Relaxed structures: P-4m2 AlInP2(100) [zincblende (110)] on Pnma SnSe(100)

5 cells of AlInP2(100) on 6 of SnSe(100), with [021] along [021]; the film is strained by +4.7% and −4.5% in the plane and +0.3% along its normal. The learned potential PET-MAD placed the film on the substrate, for up to three pairs of terminations. DFT then relaxed up to 6 Å on each side of the interface, with the rest of the substrate held and the rest of the film rigid, and the same atoms of each slab alone.

The interface (25 Al, 25 In, 50 P, 48 Se and 48 Sn atoms), relaxed in r2SCAN+rVV10:
196
Lattice="8.2244 4.6081 0 -8.2244 9.2161 0 0 0 56" pbc="T T F"
Sn -1.044 4.126 7.299
Sn 3.068 4.126 7.299
Sn 7.18 4.126 7.299
Sn -5.156 8.734 7.299
Sn -1.044 8.734 7.299
Sn 3.068 8.734 7.299
Se 1.012 2.27 7.604
Se -3.1 6.878 7.604
Se 1.012 6.878 7.604
Se 5.124 6.878 7.604
Se -3.1 11.486 7.604
Se 1.012 11.486 7.604
Se -1.045 4.575 10.001
Se 3.067 4.575 10.001
Se 7.179 4.575 10.001
Se -5.158 9.184 10.001
Se -1.046 9.184 10.001
Se 3.067 9.184 10.001
Sn 1.01 1.81 10.303
Sn -3.103 6.418 10.303
Sn 1.01 6.418 10.303
Sn 5.122 6.418 10.303
Sn -3.103 11.026 10.303
Sn 1.01 11.026 10.303
Sn -1.028 2.869 13.063
Sn 3.084 2.869 13.063
Sn -5.14 7.477 13.063
Sn -1.028 7.477 13.063
Sn 3.084 7.477 13.063
Sn -1.028 12.085 13.063
Se -3.084 4.697 13.398
Se 1.028 4.697 13.398
Se 5.14 4.697 13.398
Se -7.196 9.305 13.398
Se -3.084 9.305 13.398
Se 1.028 9.305 13.398
Se -1.028 2.393 15.788
Se 3.084 2.393 15.788
Se -5.14 7.001 15.788
Se -1.028 7.001 15.788
Se 3.084 7.001 15.788
Se -1.028 11.609 15.788
Sn -3.084 5.173 16.123
Sn 1.028 5.173 16.123
Sn 5.14 5.173 16.123
Sn -7.196 9.781 16.123
Sn -3.084 9.781 16.123
Sn 1.028 9.781 16.123
Sn -1.028 4.043 18.806
Sn 3.084 4.043 18.806
Sn 7.196 4.043 18.806
Sn -5.14 8.651 18.806
Sn -1.028 8.651 18.806
Sn 3.084 8.651 18.806
Se 1.028 2.216 19.141
Se -3.084 6.824 19.141
Se 1.028 6.824 19.141
Se 5.14 6.824 19.141
Se -3.084 11.432 19.141
Se 1.028 11.432 19.141
Se -1.028 4.519 21.531
Se 3.084 4.519 21.531
Se 7.196 4.519 21.531
Se -5.14 9.128 21.531
Se -1.028 9.128 21.531
Se 3.084 9.128 21.531
Sn 1.028 1.739 21.866
Sn -3.084 6.347 21.866
Sn 1.028 6.347 21.866
Sn 5.14 6.347 21.866
Sn -3.084 10.956 21.866
Sn 1.028 10.956 21.866
Sn -0.981 12.183 24.448
Sn 3.145 2.923 24.488
Sn -0.926 7.533 24.6
Sn 2.955 7.552 24.58
Sn -1.105 2.762 24.651
Se -3.12 4.631 24.663
Se -7.092 9.338 24.833
Se 5.146 4.777 24.861
Sn -5.096 7.466 24.941
Se 1.01 4.624 24.995
Se -3.025 9.313 25.065
Se 1.03 9.398 25.121
Se 3.128 2.517 27.222
Se -0.999 11.842 27.179
Se -1.12 6.817 27.254
Se -1.2 2.619 27.436
Se 2.929 6.975 27.438
Sn -3.023 4.774 27.47
Sn 0.881 5.134 27.611
Sn -7.025 9.758 27.647
Sn -3.02 10.069 27.647
Sn 5.017 5.156 27.745
Se -5.147 7.449 27.892
Sn 0.982 10.227 28.147
P -3.131 4.439 30.331
P 1.811 1.582 30.371
In 1.314 4.069 30.42
P 3.541 5.209 30.399
P -1.449 7.982 30.354
P 0.089 11.698 30.405
In -3.7 6.908 30.465
In 3.04 7.656 30.501
In -1.998 10.354 30.733
In -0.271 0.321 30.819
P -0.112 4.997 32.333
P 1.512 8.658 32.31
Al -2.135 3.801 32.385
P 6.386 5.971 32.444
Al -0.501 7.404 32.399
P -5.107 7.791 32.377
Al -5.44 10.201 32.432
Al 1.171 11.07 32.414
P -3.455 11.457 32.44
Al 4.433 4.65 32.465
P 1.699 1.629 34.447
In 1.12 4.136 34.393
P -3.225 4.396 34.426
In 7.723 5.047 34.438
In -3.8 6.907 34.396
In 2.776 7.834 34.384
P -1.569 8.054 34.435
In -2.141 10.556 34.439
P 0.067 11.744 34.427
P 3.333 5.315 34.458
Al -2.117 3.728 36.43
Al 4.462 4.649 36.43
P -0.143 4.993 36.43
P 6.436 5.915 36.43
Al -0.472 7.414 36.43
P -5.078 7.758 36.43
P 1.501 8.68 36.43
Al -5.407 10.179 36.43
Al 1.173 11.1 36.43
P -3.433 11.445 36.43
P 1.715 1.628 38.435
In 1.147 4.139 38.436
P -3.219 4.393 38.435
In 7.726 5.061 38.436
P 3.36 5.315 38.435
In -3.788 6.904 38.436
In 2.792 7.825 38.436
P -1.575 8.08 38.435
In -2.143 10.59 38.436
P 0.07 11.766 38.435
Al -2.117 3.728 40.441
Al 4.462 4.649 40.441
P -0.143 4.993 40.442
P 6.436 5.915 40.442
Al -0.472 7.414 40.441
P -5.078 7.758 40.442
P 1.501 8.68 40.442
Al -5.407 10.179 40.441
Al 1.173 11.1 40.441
P -3.433 11.445 40.442
P 1.715 1.628 42.447
In 1.147 4.139 42.448
P -3.219 4.393 42.447
In 7.726 5.061 42.448
P 3.36 5.315 42.447
In -3.788 6.904 42.448
In 2.792 7.825 42.448
P -1.575 8.08 42.447
In -2.143 10.59 42.448
P 0.07 11.766 42.447
Al -2.099 3.723 44.425
Al 4.48 4.645 44.425
Al -0.454 7.41 44.425
Al -5.389 10.175 44.425
Al 1.19 11.096 44.425
P -0.116 4.992 44.481
P 6.463 5.913 44.481
P -5.051 7.757 44.481
P 1.528 8.678 44.481
P -3.406 11.443 44.481
P 1.696 1.639 46.407
P -3.239 4.404 46.407
P 3.341 5.325 46.407
P -1.594 8.09 46.407
P 0.051 11.777 46.407
In 1.138 4.159 46.571
In 7.717 5.081 46.571
In -3.797 6.924 46.571
In 2.783 7.846 46.571
In -2.152 10.611 46.571
Al -1.783 3.55 48.031
Al 4.797 4.471 48.031
Al -0.138 7.236 48.031
Al -5.073 10.001 48.031
Al 1.507 10.923 48.031
P -0.045 4.957 48.704
P 6.534 5.879 48.704
P -4.98 7.722 48.704
P 1.6 8.643 48.704
P -3.335 11.408 48.704

The strained slab of P-4m2 AlInP2(100) [zincblende (110)] alone (25 Al, 25 In and 50 P atoms), relaxed in r2SCAN+rVV10:
100
Lattice="8.2244 4.6081 0 -8.2244 9.2161 0 0 0 32" pbc="T T F"
P 1.864 1.518 6.778
P -3.071 4.283 6.778
P 3.509 5.205 6.778
P -1.426 7.97 6.778
P 0.219 11.656 6.778
In -0.167 0.226 7.34
In 1.477 3.912 7.34
In -3.457 6.677 7.34
In 3.122 7.599 7.34
In -1.812 10.364 7.34
Al -2.119 3.734 8.871
Al 4.46 4.656 8.871
P -0.136 5 8.919
P 6.444 5.922 8.919
Al -0.474 7.421 8.871
P -5.07 7.765 8.919
P 1.509 8.687 8.919
Al -5.409 10.186 8.871
Al 1.17 11.107 8.871
P -3.426 11.451 8.919
P 1.724 1.604 10.924
P -3.211 4.369 10.925
P 3.369 5.29 10.924
P -1.566 8.055 10.924
P 0.079 11.742 10.925
In 1.147 4.119 10.954
In 7.727 5.04 10.954
In -3.787 6.883 10.954
In 2.792 7.805 10.954
In -2.142 10.57 10.954
Al -2.121 3.734 12.94
Al 4.459 4.656 12.94
P -0.147 5 12.941
P 6.432 5.921 12.941
Al -0.476 7.42 12.94
P -5.082 7.765 12.941
P 1.498 8.686 12.941
Al -5.411 10.185 12.94
Al 1.169 11.107 12.94
P -3.437 11.451 12.941
P 1.711 1.635 14.946
In 1.143 4.145 14.947
P -3.223 4.4 14.946
In 7.723 5.067 14.947
P 3.356 5.321 14.946
In -3.791 6.91 14.947
In 2.788 7.832 14.947
P -1.578 8.086 14.946
In -2.147 10.597 14.947
P 0.067 11.773 14.946
Al -2.121 3.734 16.952
Al 4.459 4.656 16.952
P -0.147 5 16.953
P 6.432 5.921 16.953
Al -0.476 7.42 16.952
P -5.082 7.765 16.953
P 1.498 8.686 16.953
Al -5.411 10.185 16.952
Al 1.169 11.107 16.952
P -3.437 11.451 16.953
P 1.711 1.635 18.958
In 1.143 4.145 18.959
P -3.223 4.4 18.958
In 7.723 5.067 18.959
P 3.356 5.321 18.958
In -3.791 6.91 18.959
In 2.788 7.832 18.959
P -1.578 8.086 18.958
In -2.147 10.597 18.959
P 0.067 11.773 18.958
Al -2.103 3.73 20.935
Al 4.477 4.651 20.935
Al -0.458 7.416 20.935
Al -5.393 10.181 20.935
Al 1.187 11.103 20.935
P -0.12 4.998 20.992
P 6.459 5.92 20.992
P -5.055 7.763 20.992
P 1.525 8.685 20.992
P -3.41 11.45 20.992
P 1.692 1.645 22.917
P -3.242 4.41 22.917
P 3.337 5.332 22.917
P -1.597 8.097 22.917
P 0.047 11.783 22.917
In 1.134 4.166 23.082
In 7.714 5.087 23.082
In -3.8 6.931 23.082
In 2.779 7.852 23.082
In -2.155 10.617 23.082
Al -1.787 3.556 24.542
Al 4.793 4.478 24.542
Al -0.142 7.243 24.542
Al -5.076 10.008 24.542
Al 1.503 10.929 24.542
P -0.049 4.963 25.214
P 6.531 5.885 25.214
P -4.984 7.728 25.214
P 1.596 8.65 25.214
P -3.339 11.415 25.214

The interface (25 Al, 25 In, 50 P, 48 Se and 48 Sn atoms), relaxed in r2SCAN+rVV10:
196
Lattice="8.2244 4.6081 0 -8.2244 9.2161 0 0 0 56" pbc="T T F"
Sn -1.044 4.126 7.242
Sn 3.068 4.126 7.242
Sn 7.18 4.126 7.242
Sn -5.156 8.734 7.242
Sn -1.044 8.734 7.242
Sn 3.068 8.734 7.242
Se 1.012 2.27 7.548
Se -3.1 6.878 7.548
Se 1.012 6.878 7.548
Se 5.124 6.878 7.548
Se -3.1 11.486 7.548
Se 1.012 11.486 7.548
Se -1.045 4.575 9.945
Se 3.067 4.575 9.945
Se 7.179 4.575 9.945
Se -5.158 9.184 9.945
Se -1.046 9.184 9.945
Se 3.067 9.184 9.945
Sn 1.01 1.81 10.247
Sn -3.103 6.418 10.247
Sn 1.01 6.418 10.247
Sn 5.122 6.418 10.247
Sn -3.103 11.026 10.247
Sn 1.01 11.026 10.247
Sn -1.028 2.869 13.006
Sn 3.084 2.869 13.006
Sn -5.14 7.477 13.006
Sn -1.028 7.477 13.006
Sn 3.084 7.477 13.006
Sn -1.028 12.085 13.006
Se -3.084 4.697 13.342
Se 1.028 4.697 13.342
Se 5.14 4.697 13.342
Se -7.196 9.305 13.342
Se -3.084 9.305 13.342
Se 1.028 9.305 13.342
Se -1.028 2.393 15.731
Se 3.084 2.393 15.731
Se -5.14 7.001 15.731
Se -1.028 7.001 15.731
Se 3.084 7.001 15.731
Se -1.028 11.609 15.731
Sn -3.084 5.173 16.067
Sn 1.028 5.173 16.067
Sn 5.14 5.173 16.067
Sn -7.196 9.781 16.067
Sn -3.084 9.781 16.067
Sn 1.028 9.781 16.067
Sn -1.028 4.043 18.749
Sn 3.084 4.043 18.749
Sn 7.196 4.043 18.749
Sn -5.14 8.651 18.749
Sn -1.028 8.651 18.749
Sn 3.084 8.651 18.749
Se 1.028 2.216 19.085
Se -3.084 6.824 19.085
Se 1.028 6.824 19.085
Se 5.14 6.824 19.085
Se -3.084 11.432 19.085
Se 1.028 11.432 19.085
Se -1.028 4.519 21.474
Se 3.084 4.519 21.474
Se 7.196 4.519 21.474
Se -5.14 9.128 21.474
Se -1.028 9.128 21.474
Se 3.084 9.128 21.474
Sn 1.028 1.739 21.81
Sn -3.084 6.347 21.81
Sn 1.028 6.347 21.81
Sn 5.14 6.347 21.81
Sn -3.084 10.956 21.81
Sn 1.028 10.956 21.81
Sn -5.188 7.676 24.065
Sn -0.984 7.51 24.493
Sn -1.04 12.031 24.536
Sn 3.075 2.846 24.584
Sn -1.083 2.95 24.642
Sn 3.128 7.547 24.556
Se -7.23 9.308 24.659
Se 1.085 9.385 24.772
Se 1.04 4.707 24.885
Se -3.107 9.281 24.936
Se 5.152 4.666 24.962
Se -3.124 4.797 24.988
Se -0.985 7.1 27.168
Se -1.02 11.6 27.237
Se 3.074 2.385 27.268
Se 3.121 7.009 27.287
Se -0.968 2.429 27.365
Sn 1.061 5.184 27.583
Sn 5.201 5.264 27.635
Sn 0.905 9.628 27.596
Sn -7.153 9.667 27.558
Sn -3.065 9.784 27.645
Sn -2.959 5.167 27.841
Se -5.198 6.869 28.214
P 3.221 3.816 30.367
P -1.59 6.455 30.397
P 4.989 7.489 30.366
P -6.544 9.348 30.393
P 0.067 10.15 30.369
Al -6.179 6.934 30.494
Al 5.077 5.154 30.833
Al 0.151 7.892 31
Al -4.791 10.756 30.951
Al -1.456 4.193 31.064
In -1.125 11.05 32.446
In 0.485 0.888 32.505
P 6.488 4.34 32.549
In 2.163 4.586 32.54
P -5.056 6.215 32.499
In -2.832 7.343 32.483
In 3.775 8.321 32.466
P 1.593 7.09 32.644
P -3.351 9.88 32.584
P -0.034 3.394 32.7
P 5.025 7.438 34.542
P 0.102 10.202 34.542
P 3.422 3.731 34.582
Al -1.22 4.103 34.629
Al 5.395 5.016 34.579
P -1.548 6.52 34.551
Al 0.44 7.791 34.611
P -6.467 9.26 34.558
Al -4.479 10.531 34.591
Al 2.101 11.455 34.557
In 0.484 0.916 36.585
P -0.084 3.427 36.585
P 6.495 4.348 36.585
In 2.129 4.603 36.585
P -5.019 6.191 36.585
P 1.56 7.113 36.585
In -2.806 7.367 36.585
In 3.774 8.289 36.585
P -3.374 9.878 36.585
In -1.161 11.054 36.585
P 3.419 3.748 38.591
Al -1.187 4.092 38.591
Al 5.393 5.014 38.591
P -1.516 6.513 38.591
P 5.064 7.434 38.591
Al 0.458 7.779 38.591
P -6.45 9.278 38.591
P 0.129 10.199 38.591
Al -4.476 10.544 38.591
Al 2.103 11.465 38.591
In 0.484 0.916 40.597
P -0.084 3.427 40.596
P 6.495 4.348 40.596
In 2.129 4.603 40.597
P -5.019 6.191 40.596
P 1.56 7.113 40.596
In -2.806 7.367 40.597
In 3.774 8.289 40.597
P -3.374 9.878 40.596
In -1.161 11.054 40.597
P 3.419 3.748 42.603
Al -1.187 4.092 42.602
Al 5.393 5.014 42.602
P -1.516 6.513 42.603
P 5.064 7.434 42.603
Al 0.458 7.779 42.602
P -6.45 9.278 42.603
P 0.129 10.199 42.603
Al -4.476 10.544 42.602
Al 2.103 11.465 42.602
In 0.478 0.945 44.575
P -0.1 3.461 44.62
P 6.479 4.383 44.62
In 2.123 4.631 44.575
P -5.035 6.226 44.62
P 1.544 7.147 44.62
In -2.812 7.396 44.575
In 3.768 8.318 44.575
P -3.39 9.912 44.62
In -1.167 11.083 44.575
P 3.393 3.751 46.621
P -1.542 6.515 46.621
P 5.038 7.437 46.621
P -6.476 9.28 46.621
P 0.103 10.202 46.621
Al -1.214 4.093 46.663
Al 5.365 5.015 46.663
Al 0.431 7.779 46.663
Al -4.504 10.544 46.663
Al 2.075 11.466 46.663
In 0.137 1.168 48.182
In 1.781 4.855 48.182
In -3.153 7.62 48.182
In 3.426 8.541 48.182
In -1.508 11.306 48.182
P -0.243 3.555 48.757
P 6.336 4.476 48.757
P -5.178 6.319 48.757
P 1.402 7.241 48.757
P -3.533 10.006 48.757

The strained slab of P-4m2 AlInP2(100) [zincblende (110)] alone (25 Al, 25 In and 50 P atoms), relaxed in r2SCAN+rVV10:
100
Lattice="8.2244 4.6081 0 -8.2244 9.2161 0 0 0 32" pbc="T T F"
P 3.32 3.783 6.785
P -1.614 6.545 6.786
P 4.964 7.469 6.785
P -6.548 9.311 6.785
P 0.03 10.233 6.785
Al -1.518 4.264 7.455
Al 5.062 5.188 7.455
Al 0.126 7.952 7.454
Al -4.807 10.717 7.455
Al 1.771 11.639 7.455
In 0.496 0.899 8.919
In 2.141 4.585 8.919
In -2.795 7.348 8.92
In 3.784 8.271 8.92
In -1.15 11.036 8.919
P -0.062 3.419 9.083
P 6.517 4.34 9.083
P -4.998 6.184 9.082
P 1.582 7.105 9.082
P -3.352 9.869 9.081
P 3.398 3.755 11.01
P -1.537 6.519 11.01
P 5.042 7.441 11.009
P -6.471 9.285 11.01
P 0.107 10.206 11.01
Al -1.201 4.101 11.065
Al 5.38 5.025 11.065
Al 0.445 7.789 11.064
Al -4.489 10.554 11.064
Al 2.089 11.475 11.064
In 0.488 0.918 13.043
P -0.08 3.428 13.042
P 6.5 4.35 13.042
In 2.133 4.604 13.043
P -5.015 6.193 13.042
P 1.565 7.115 13.042
In -2.801 7.369 13.043
In 3.778 8.291 13.043
P -3.37 9.88 13.042
In -1.157 11.056 13.043
P 3.424 3.75 15.049
Al -1.182 4.094 15.048
Al 5.397 5.016 15.048
P -1.511 6.514 15.049
Al -6.117 6.859 15.048
P 5.068 7.436 15.049
Al 0.463 7.78 15.048
P -6.446 9.279 15.049
P 0.134 10.201 15.049
Al -4.472 10.545 15.048
In 0.488 0.918 17.055
P -0.08 3.428 17.054
P 6.5 4.35 17.054
In 2.133 4.604 17.055
P -5.015 6.193 17.054
P 1.565 7.115 17.054
In -2.801 7.369 17.055
In 3.778 8.291 17.055
P -3.37 9.88 17.054
In -1.157 11.056 17.055
P 3.424 3.75 19.061
Al -1.182 4.094 19.06
Al 5.397 5.016 19.06
P -1.511 6.514 19.061
Al -6.117 6.859 19.06
P 5.068 7.436 19.061
Al 0.463 7.78 19.06
P -6.446 9.279 19.061
P 0.134 10.201 19.061
Al -4.472 10.545 19.06
In 0.482 0.947 21.033
In 2.127 4.633 21.033
In -2.808 7.398 21.033
In 3.772 8.32 21.033
In -1.163 11.084 21.033
P -0.096 3.462 21.078
P 6.483 4.384 21.078
P -5.031 6.227 21.078
P 1.549 7.149 21.078
P -3.386 9.914 21.078
P 3.398 3.752 23.078
Al -1.21 4.095 23.121
Al 5.37 5.016 23.121
P -1.537 6.517 23.078
P 5.042 7.439 23.078
Al 0.435 7.781 23.121
P -6.472 9.282 23.078
P 0.108 10.203 23.078
Al -4.5 10.546 23.121
Al 2.08 11.467 23.121
In 0.141 1.17 24.64
In 1.786 4.856 24.64
In -3.149 7.621 24.64
In 3.431 8.543 24.64
In -1.504 11.308 24.64
P -0.239 3.556 25.215
P 6.341 4.478 25.215
P -5.173 6.321 25.215
P 1.406 7.243 25.215
P -3.528 10.008 25.215
